Relaxed structures from a DFT study of Co at the Σ11 (113)[1-10] symmetric tilt grain boundary in fcc Ir

They can include metastable forms and reference structures, such as a clean host or a free molecule. Learned potentials proposed many of the starting structures, and made any amorphous part.

A slab (1 Co and 153 Ir atoms, net moment 2.2 μB), relaxed in r2SCAN with the first 21 atoms held:
154
Lattice="9.5158 -4.5086 0 0 9.0173 0 0 0 37.1" pbc="T T F"
Ir 2.036 0.199 17.839
Ir 4.755 0.199 17.839
Ir 7.474 0.199 17.839
Ir 0.677 4.708 17.839
Ir 3.396 4.707 17.839
Ir 6.114 4.707 17.839
Ir 8.833 4.707 17.839
Ir 7.474 -2.278 19.133
Ir 0.677 2.231 19.133
Ir 3.396 2.231 19.133
Ir 6.114 2.231 19.133
Ir 8.833 2.231 19.133
Ir 2.036 6.739 19.133
Ir 4.755 6.739 19.133
Ir 2.036 0.206 20.416
Ir 4.755 0.206 20.416
Ir 7.474 0.206 20.416
Ir 0.677 4.715 20.416
Ir 3.396 4.715 20.416
Ir 6.114 4.715 20.416
Ir 8.833 4.715 20.416
Ir 4.755 -2.203 6.492
Ir 7.473 -2.203 6.492
Ir 0.676 2.305 6.492
Ir 3.395 2.306 6.492
Ir 6.114 2.306 6.493
Ir 8.833 2.306 6.492
Ir 2.036 6.814 6.492
Ir 0.674 -0.181 7.389
Ir 3.393 -0.181 7.388
Ir 6.112 -0.181 7.389
Ir 8.83 -0.181 7.389
Ir 2.033 4.327 7.388
Ir 4.752 4.328 7.388
Ir 7.471 4.327 7.389
Ir 6.114 -2.697 8.665
Ir 8.833 -2.697 8.665
Ir 2.036 1.811 8.665
Ir 4.754 1.811 8.665
Ir 7.473 1.811 8.665
Ir 0.676 6.32 8.665
Ir 3.395 6.32 8.665
Ir 2.037 -0.618 9.792
Ir 4.756 -0.618 9.792
Ir 7.475 -0.618 9.792
Ir 0.678 3.891 9.792
Ir 3.397 3.891 9.792
Ir 6.115 3.891 9.792
Ir 8.834 3.891 9.792
Ir 7.472 -3.077 10.942
Ir 0.675 1.431 10.942
Ir 3.394 1.431 10.942
Ir 6.113 1.431 10.942
Ir 8.832 1.431 10.942
Ir 2.035 5.94 10.943
Ir 4.754 5.94 10.942
Ir 3.395 -1.028 12.097
Ir 6.113 -1.028 12.097
Ir 8.832 -1.028 12.098
Ir 2.035 3.481 12.098
Ir 4.754 3.481 12.098
Ir 7.473 3.481 12.097
Ir 0.676 7.989 12.098
Ir 8.833 -3.485 13.275
Ir 2.036 1.024 13.275
Ir 4.755 1.023 13.275
Ir 7.474 1.024 13.275
Ir 0.677 5.532 13.275
Ir 3.396 5.532 13.275
Ir 6.114 5.532 13.275
Ir 4.754 -1.439 14.425
Ir 7.473 -1.439 14.425
Ir 0.676 3.07 14.425
Ir 3.395 3.07 14.425
Ir 6.114 3.07 14.425
Ir 8.832 3.07 14.425
Ir 2.035 7.578 14.426
Ir 0.676 0.617 15.578
Ir 3.394 0.617 15.578
Ir 6.113 0.617 15.578
Ir 8.832 0.617 15.578
Ir 2.035 5.125 15.578
Ir 4.754 5.126 15.578
Ir 7.473 5.126 15.578
Ir 6.115 -1.842 16.788
Ir 8.834 -1.842 16.787
Ir 2.037 2.667 16.788
Ir 4.756 2.667 16.787
Ir 7.475 2.667 16.788
Ir 0.678 7.176 16.787
Ir 3.397 7.175 16.787
Ir 6.115 -1.836 21.471
Ir 8.833 -1.837 21.47
Ir 2.036 2.671 21.468
Ir 4.755 2.672 21.469
Ir 7.472 2.673 21.471
Ir 0.676 7.18 21.467
Ir 3.396 7.181 21.467
Ir 0.677 0.622 22.69
Ir 3.396 0.622 22.69
Ir 6.115 0.623 22.688
Ir 8.832 0.623 22.688
Ir 2.036 5.131 22.691
Ir 4.756 5.132 22.689
Ir 7.473 5.131 22.688
Ir 4.755 -1.433 23.814
Ir 7.478 -1.432 23.822
Ir 0.678 3.076 23.816
Ir 3.394 3.076 23.816
Ir 6.111 3.076 23.823
Ir 8.834 3.075 23.814
Ir 2.036 7.585 23.815
Ir 8.834 -3.482 25.002
Ir 2.036 1.028 25.008
Ir 4.753 1.027 25.002
Ir 7.473 1.029 25.003
Ir 0.677 5.536 25.003
Ir 3.395 5.535 25.003
Ir 6.115 5.538 25.003
Ir 3.394 -1.026 26.147
Ir 8.829 -1.024 26.146
Ir 2.035 3.487 26.148
Ir 4.757 3.485 26.147
Ir 0.676 7.991 26.147
Ir 6.113 -1.021 26.155
Ir 7.473 3.487 26.155
Ir 7.476 -3.076 27.311
Ir 0.673 1.447 27.31
Ir 3.399 1.448 27.31
Ir 6.114 1.432 27.311
Ir 8.828 1.434 27.308
Ir 2.036 5.948 27.323
Ir 4.76 5.943 27.309
Ir 2.036 -0.644 28.44
Ir 4.744 -0.643 28.426
Ir 7.481 -0.64 28.429
Ir 0.688 3.875 28.442
Ir 3.385 3.876 28.442
Ir 6.107 3.868 28.43
Ir 8.845 3.864 28.426
Ir 2.035 1.855 29.647
Ir 6.118 -2.627 29.716
Ir 8.841 -2.622 29.715
Ir 4.743 1.886 29.715
Ir 7.467 1.883 29.718
Ir 0.669 6.368 29.67
Ir 3.401 6.369 29.67
Co 2.038 4.379 30.549
Ir 0.673 -0.145 30.613
Ir 3.399 -0.146 30.613
Ir 6.104 -0.142 30.598
Ir 8.809 -0.145 30.599
Ir 4.779 4.363 30.599
Ir 7.484 4.366 30.599

A slab (1 Co and 153 Ir atoms, net moment 2.5 μB), relaxed in r2SCAN with the first 21 atoms held:
154
Lattice="9.5158 -4.5086 0 0 9.0173 0 0 0 37.1" pbc="T T F"
Ir 2.036 0.199 17.839
Ir 4.755 0.199 17.839
Ir 7.474 0.199 17.839
Ir 0.677 4.708 17.839
Ir 3.396 4.707 17.839
Ir 6.114 4.707 17.839
Ir 8.833 4.707 17.839
Ir 7.474 -2.278 19.133
Ir 0.677 2.231 19.133
Ir 3.396 2.231 19.133
Ir 6.114 2.231 19.133
Ir 8.833 2.231 19.133
Ir 2.036 6.739 19.133
Ir 4.755 6.739 19.133
Ir 2.036 0.206 20.416
Ir 4.755 0.206 20.416
Ir 7.474 0.206 20.416
Ir 0.677 4.715 20.416
Ir 3.396 4.715 20.416
Ir 6.114 4.715 20.416
Ir 8.833 4.715 20.416
Ir 4.755 -2.202 6.492
Ir 7.473 -2.202 6.492
Ir 0.677 2.306 6.492
Ir 3.395 2.306 6.492
Ir 6.114 2.306 6.492
Ir 8.833 2.306 6.492
Ir 2.036 6.815 6.492
Ir 0.674 -0.181 7.388
Ir 3.393 -0.181 7.389
Ir 6.112 -0.181 7.388
Ir 8.83 -0.18 7.388
Ir 2.033 4.328 7.388
Ir 4.752 4.328 7.389
Ir 7.471 4.328 7.388
Ir 6.114 -2.697 8.665
Ir 8.833 -2.697 8.665
Ir 2.036 1.812 8.665
Ir 4.754 1.812 8.665
Ir 7.473 1.812 8.665
Ir 0.676 6.32 8.665
Ir 3.395 6.32 8.665
Ir 2.037 -0.617 9.791
Ir 4.756 -0.617 9.792
Ir 7.475 -0.617 9.792
Ir 0.678 3.892 9.792
Ir 3.397 3.892 9.792
Ir 6.115 3.892 9.792
Ir 8.834 3.892 9.792
Ir 7.472 -3.077 10.942
Ir 0.675 1.432 10.942
Ir 3.394 1.432 10.942
Ir 6.113 1.432 10.942
Ir 8.832 1.432 10.942
Ir 2.035 5.941 10.942
Ir 4.754 5.941 10.942
Ir 3.395 -1.027 12.098
Ir 6.113 -1.027 12.097
Ir 8.832 -1.027 12.097
Ir 2.035 3.481 12.097
Ir 4.754 3.481 12.098
Ir 7.473 3.481 12.097
Ir 0.676 7.99 12.097
Ir 8.833 -3.485 13.275
Ir 2.036 1.024 13.275
Ir 4.755 1.024 13.275
Ir 7.474 1.024 13.275
Ir 0.677 5.533 13.275
Ir 3.395 5.533 13.275
Ir 6.114 5.533 13.275
Ir 4.755 -1.438 14.425
Ir 7.473 -1.438 14.425
Ir 0.676 3.07 14.425
Ir 3.395 3.07 14.425
Ir 6.114 3.07 14.424
Ir 8.832 3.07 14.425
Ir 2.035 7.579 14.425
Ir 0.675 0.617 15.578
Ir 3.394 0.617 15.578
Ir 6.114 0.617 15.578
Ir 8.832 0.617 15.578
Ir 2.035 5.125 15.578
Ir 4.754 5.126 15.578
Ir 7.473 5.126 15.578
Ir 6.115 -1.841 16.786
Ir 8.834 -1.842 16.788
Ir 2.037 2.667 16.787
Ir 4.756 2.667 16.787
Ir 7.475 2.667 16.788
Ir 0.679 7.176 16.786
Ir 3.397 7.176 16.787
Ir 6.115 -1.837 21.467
Ir 8.838 -1.836 21.475
Ir 2.038 2.672 21.466
Ir 4.754 2.671 21.466
Ir 7.469 2.672 21.475
Ir 0.676 7.18 21.467
Ir 3.396 7.181 21.468
Ir 0.678 0.623 22.689
Ir 3.395 0.624 22.693
Ir 6.113 0.623 22.689
Ir 8.832 0.623 22.69
Ir 2.036 5.13 22.69
Ir 4.755 5.131 22.69
Ir 7.475 5.131 22.69
Ir 4.755 -1.433 23.812
Ir 7.473 -1.434 23.811
Ir 0.678 3.077 23.815
Ir 3.396 3.079 23.818
Ir 6.114 3.077 23.815
Ir 8.834 3.075 23.811
Ir 2.037 7.584 23.811
Ir 8.836 -3.483 25.005
Ir 2.044 1.032 25.01
Ir 4.747 1.031 25.009
Ir 7.47 1.026 25.005
Ir 0.679 5.537 25.004
Ir 3.395 5.535 25.012
Ir 6.112 5.536 25.004
Ir 3.394 -1.03 26.148
Ir 6.112 -1.02 26.143
Ir 8.83 -1.022 26.143
Ir 7.474 3.487 26.144
Ir 0.677 7.998 26.142
Ir 2.037 3.489 26.155
Ir 4.751 3.489 26.156
Ir 7.474 -3.067 27.305
Ir 0.688 1.449 27.311
Ir 6.104 1.449 27.31
Ir 8.834 1.442 27.304
Ir 3.396 1.473 27.335
Ir 2.047 5.934 27.314
Ir 4.744 5.934 27.315
Ir 2.03 -0.646 28.416
Ir 4.762 -0.646 28.416
Ir 7.471 -0.641 28.42
Ir 0.682 3.877 28.413
Co 3.396 3.88 28.396
Ir 6.109 3.877 28.414
Ir 8.837 3.867 28.421
Ir 6.105 -2.643 29.696
Ir 8.827 -2.629 29.715
Ir 2.036 1.902 29.709
Ir 4.752 1.902 29.71
Ir 7.477 1.88 29.714
Ir 0.683 6.375 29.699
Ir 3.395 6.362 29.692
Ir 2.063 4.33 30.544
Ir 4.73 4.33 30.545
Ir 8.833 -0.153 30.59
Ir 0.695 -0.131 30.585
Ir 3.396 -0.135 30.575
Ir 6.096 -0.131 30.585
Ir 7.475 4.356 30.59

A slab (1 Co and 154 Ir atoms, net moment 2.7 μB), relaxed in r2SCAN with the first 21 atoms held:
155
Lattice="9.5158 -4.5086 0 0 9.0173 0 0 0 37.1" pbc="T T F"
Ir 2.036 0.199 17.839
Ir 4.755 0.199 17.839
Ir 7.474 0.199 17.839
Ir 0.677 4.708 17.839
Ir 3.396 4.707 17.839
Ir 6.114 4.707 17.839
Ir 8.833 4.707 17.839
Ir 7.474 -2.278 19.133
Ir 0.677 2.231 19.133
Ir 3.396 2.231 19.133
Ir 6.114 2.231 19.133
Ir 8.833 2.231 19.133
Ir 2.036 6.739 19.133
Ir 4.755 6.739 19.133
Ir 2.036 0.206 20.416
Ir 4.755 0.206 20.416
Ir 7.474 0.206 20.416
Ir 0.677 4.715 20.416
Ir 3.396 4.715 20.416
Ir 6.114 4.715 20.416
Ir 8.833 4.715 20.416
Co 2.036 0.369 5.449
Ir 4.777 -2.219 6.478
Ir 7.477 -2.208 6.488
Ir 0.675 2.301 6.468
Ir 3.397 2.3 6.468
Ir 6.112 2.3 6.488
Ir 8.812 2.289 6.477
Ir 2.037 6.838 6.457
Ir 0.625 -0.193 7.417
Ir 3.443 -0.193 7.42
Ir 6.128 -0.187 7.392
Ir 8.83 -0.18 7.382
Ir 2.033 4.331 7.396
Ir 4.753 4.327 7.384
Ir 7.455 4.321 7.393
Ir 6.118 -2.695 8.664
Ir 8.833 -2.698 8.668
Ir 2.036 1.819 8.672
Ir 4.755 1.811 8.667
Ir 7.47 1.814 8.665
Ir 0.679 6.33 8.651
Ir 3.393 6.33 8.651
Ir 2.036 -0.618 9.801
Ir 4.759 -0.617 9.792
Ir 7.477 -0.619 9.796
Ir 0.677 3.893 9.782
Ir 3.397 3.893 9.782
Ir 6.112 3.89 9.796
Ir 8.831 3.891 9.792
Ir 7.474 -3.077 10.948
Ir 0.678 1.431 10.942
Ir 3.392 1.431 10.943
Ir 6.112 1.432 10.948
Ir 8.831 1.431 10.939
Ir 2.035 5.941 10.935
Ir 4.756 5.94 10.939
Ir 3.399 -1.026 12.099
Ir 6.119 -1.028 12.107
Ir 8.834 -1.026 12.097
Ir 2.035 3.484 12.095
Ir 4.753 3.483 12.097
Ir 7.467 3.48 12.107
Ir 0.672 7.991 12.099
Ir 8.834 -3.485 13.276
Ir 2.036 1.025 13.276
Ir 4.754 1.024 13.275
Ir 7.474 1.024 13.272
Ir 0.678 5.533 13.271
Ir 3.394 5.533 13.271
Ir 6.114 5.533 13.272
Ir 4.754 -1.439 14.424
Ir 7.475 -1.44 14.429
Ir 0.677 3.07 14.424
Ir 3.394 3.07 14.424
Ir 6.112 3.069 14.429
Ir 8.833 3.07 14.425
Ir 2.036 7.579 14.424
Ir 0.675 0.617 15.578
Ir 3.395 0.617 15.577
Ir 6.114 0.616 15.579
Ir 8.833 0.617 15.577
Ir 2.035 5.126 15.576
Ir 4.753 5.126 15.577
Ir 7.472 5.125 15.579
Ir 6.116 -1.841 16.787
Ir 8.834 -1.841 16.785
Ir 2.037 2.667 16.788
Ir 4.756 2.668 16.785
Ir 7.475 2.667 16.786
Ir 0.678 7.176 16.787
Ir 3.397 7.176 16.787
Ir 6.114 -1.836 21.468
Ir 8.833 -1.836 21.468
Ir 2.036 2.672 21.469
Ir 4.755 2.672 21.468
Ir 7.473 2.672 21.468
Ir 0.677 7.181 21.468
Ir 3.395 7.181 21.468
Ir 0.677 0.623 22.69
Ir 3.395 0.623 22.69
Ir 6.114 0.623 22.69
Ir 8.833 0.623 22.69
Ir 2.036 5.132 22.69
Ir 4.755 5.132 22.69
Ir 7.474 5.132 22.69
Ir 4.755 -1.432 23.815
Ir 7.474 -1.432 23.815
Ir 0.677 3.077 23.815
Ir 3.396 3.077 23.815
Ir 6.115 3.077 23.815
Ir 8.833 3.077 23.815
Ir 2.036 7.585 23.815
Ir 8.833 -3.48 25.004
Ir 2.036 1.029 25.004
Ir 4.755 1.029 25.004
Ir 7.474 1.029 25.004
Ir 0.677 5.538 25.004
Ir 3.396 5.538 25.004
Ir 6.114 5.538 25.004
Ir 3.394 -1.021 26.15
Ir 6.113 -1.021 26.15
Ir 8.832 -1.021 26.15
Ir 2.035 3.487 26.151
Ir 4.754 3.487 26.15
Ir 7.473 3.487 26.15
Ir 0.676 7.996 26.15
Ir 7.474 -3.068 27.312
Ir 0.677 1.44 27.311
Ir 3.396 1.44 27.311
Ir 6.115 1.44 27.311
Ir 8.834 1.44 27.311
Ir 2.037 5.949 27.311
Ir 4.755 5.949 27.311
Ir 2.037 -0.64 28.426
Ir 4.755 -0.639 28.426
Ir 7.474 -0.639 28.426
Ir 0.677 3.869 28.426
Ir 3.396 3.869 28.426
Ir 6.115 3.869 28.426
Ir 8.834 3.869 28.426
Ir 6.112 -2.63 29.716
Ir 8.831 -2.63 29.716
Ir 2.034 1.879 29.715
Ir 4.753 1.879 29.716
Ir 7.472 1.879 29.716
Ir 0.675 6.387 29.716
Ir 3.394 6.387 29.716
Ir 0.677 -0.146 30.602
Ir 3.396 -0.146 30.602
Ir 6.115 -0.146 30.602
Ir 8.833 -0.145 30.602
Ir 2.037 4.363 30.602
Ir 4.755 4.363 30.602
Ir 7.474 4.363 30.602
